Relaxed surfaces of W7N8 (Cmmm)

Miller indices refer to the conventional cell with roughly a = 4.1 Å, b = 20.6 Å, c = 4.1 Å. A slab's termination, or an adsorbate's site, needn't be the most stable one. Unless it was free, the lattice is the bulk crystal's, which may come from another functional.

A (010) slab (8 N and 7 W atoms), relaxed in r2SCAN:
15
Lattice="4.0458 0 0 0 4.1221 0 0 0 23.0876" pbc="T T F"
N 2.023 0 7.43
N 0 2.061 7.434
W 0 0 7.539
W 2.023 0 9.434
W 0 2.061 9.418
N 2.023 2.061 9.526
W 0 0 11.544
N 2.023 0 11.544
N 0 2.061 11.544
N 2.023 2.061 13.562
W 2.023 0 13.653
W 0 2.061 13.669
W 0 0 15.549
N 2.023 0 15.658
N 0 2.061 15.653

A (010) slab with O added as an adsorbate (32 N, 1 O and 28 W atoms), relaxed in r2SCAN with the first 36 atoms held:
61
Lattice="0 8.2442 0 -8.0916 -4.1221 0 0 0 23.0876" pbc="T T F"
N -4.046 -2.061 6.184
N -6.069 0 6.18
N -2.023 0 6.18
N -4.046 2.061 6.184
N 0 2.061 6.184
N -6.069 4.122 6.18
N -2.023 4.122 6.18
N 0 6.183 6.184
W -4.046 0 6.289
W 0 0 6.289
W -4.046 4.122 6.289
W 0 4.122 6.289
W -4.046 -2.061 8.168
W -6.069 0 8.184
W -2.023 0 8.184
W -4.046 2.061 8.168
W 0 2.061 8.168
W -6.069 4.122 8.184
W -2.023 4.122 8.184
W 0 6.183 8.168
N -6.069 -2.061 8.276
N -6.069 2.061 8.276
N -2.023 2.061 8.276
N -2.023 6.183 8.276
N -4.046 -2.061 10.294
N -6.069 0 10.294
W -4.046 0 10.294
N -2.023 0 10.294
W 0 0 10.294
N -4.046 2.061 10.294
N 0 2.061 10.294
N -6.069 4.122 10.294
W -4.046 4.122 10.294
N -2.023 4.122 10.294
W 0 4.122 10.294
N 0 6.183 10.294
N -6.078 -2.068 12.336
N -6.072 2.061 12.318
N -2.013 2.054 12.336
W 0 6.114 12.326
N -2.019 6.183 12.318
W -6.074 0.002 12.412
W -2.066 0.002 12.398
W -4.051 2.062 12.392
W 0 2.15 12.38
W -6.025 4.124 12.398
W -2.018 4.124 12.412
W -4.04 6.184 12.392
W -4.076 -0.119 14.325
N -1.956 -0.004 14.326
N 0 2.009 14.343
W -4.015 4.003 14.325
N -6.136 4.118 14.326
W 0 4.307 14.329
N -4.048 -2.046 14.421
N -6.064 0.009 14.425
N -4.043 2.076 14.421
N -2.027 4.131 14.425
N 0 6.202 14.362
W 0 0.149 14.879
O 0 0.163 16.576

A (010) slab (32 N and 28 W atoms), relaxed in r2SCAN with the first 36 atoms held:
60
Lattice="0 8.2442 0 -8.0916 -4.1221 0 0 0 23.0876" pbc="T T F"
N -4.046 -2.061 6.184
N -6.069 0 6.18
N -2.023 0 6.18
N -4.046 2.061 6.184
N 0 2.061 6.184
N -6.069 4.122 6.18
N -2.023 4.122 6.18
N 0 6.183 6.184
W -4.046 0 6.289
W 0 0 6.289
W -4.046 4.122 6.289
W 0 4.122 6.289
W -4.046 -2.061 8.168
W -6.069 0 8.184
W -2.023 0 8.184
W -4.046 2.061 8.168
W 0 2.061 8.168
W -6.069 4.122 8.184
W -2.023 4.122 8.184
W 0 6.183 8.168
N -6.069 -2.061 8.276
N -6.069 2.061 8.276
N -2.023 2.061 8.276
N -2.023 6.183 8.276
N -4.046 -2.061 10.294
N -6.069 0 10.294
W -4.046 0 10.294
N -2.023 0 10.294
W 0 0 10.294
N -4.046 2.061 10.294
N 0 2.061 10.294
N -6.069 4.122 10.294
W -4.046 4.122 10.294
N -2.023 4.122 10.294
W 0 4.122 10.294
N 0 6.183 10.294
N -6.069 -2.062 12.308
N -6.069 2.06 12.308
N -2.023 2.06 12.308
N -2.023 6.182 12.308
W -6.069 -0.001 12.405
W -2.023 -0.001 12.405
W -4.046 2.06 12.389
W 0 2.06 12.391
W -6.068 4.121 12.405
W -2.023 4.121 12.405
W -4.046 6.182 12.39
W 0 6.182 12.391
W -4.046 -0.127 14.301
W 0 0.122 14.301
W -4.046 3.995 14.302
W 0 4.245 14.301
N -4.046 -2.051 14.406
N -6.069 -0.002 14.403
N -2.023 -0.002 14.404
N 0 2.047 14.406
N -4.046 2.071 14.406
N -6.068 4.12 14.404
N -2.022 4.12 14.403
N 0 6.17 14.406
